Relaxed crystal structures

La2RhSn4 (Amm2), relaxed in r2SCAN:
{"group": "Amm2", "cell": {"a": 4.577, "b": 4.624, "c": 17.918}, "sites": [["La", "2a", 0, 0, 0], ["La", "2b", 0.5, 0, 0.2134], ["Rh", "2a", 0, 0, 0.7951], ["Sn", "2a", 0, 0, 0.366], ["Sn", "2a", 0, 0, 0.6514], ["Sn", "2b", 0.5, 0, 0.5477], ["Sn", "2b", 0.5, 0, 0.8655]]}

La3Te4 (C2/m), relaxed in r2SCAN:
{"group": "C2/m", "cell": {"a": 15.195, "b": 4.605, "c": 8.023, "beta": 101.27}, "sites": [["La", "2d", 0, 0.5, 0.5], ["La", "4i", 0.2547, 0, 0.7559], ["Te", "4i", 0.1236, 0, 0.3759], ["Te", "4i", 0.3717, 0, 0.1326]]}

LaAs (Fm-3m), relaxed in BEEF-vdW:
{"group": "Fm-3m", "cell": {"a": 6.223}, "sites": [["La", "4a", 0, 0, 0], ["As", "4b", 0.5, 0.5, 0.5]]}

LaP (Fm-3m), relaxed in BEEF-vdW:
{"group": "Fm-3m", "cell": {"a": 6.068}, "sites": [["La", "4a", 0, 0, 0], ["P", "4b", 0.5, 0.5, 0.5]]}
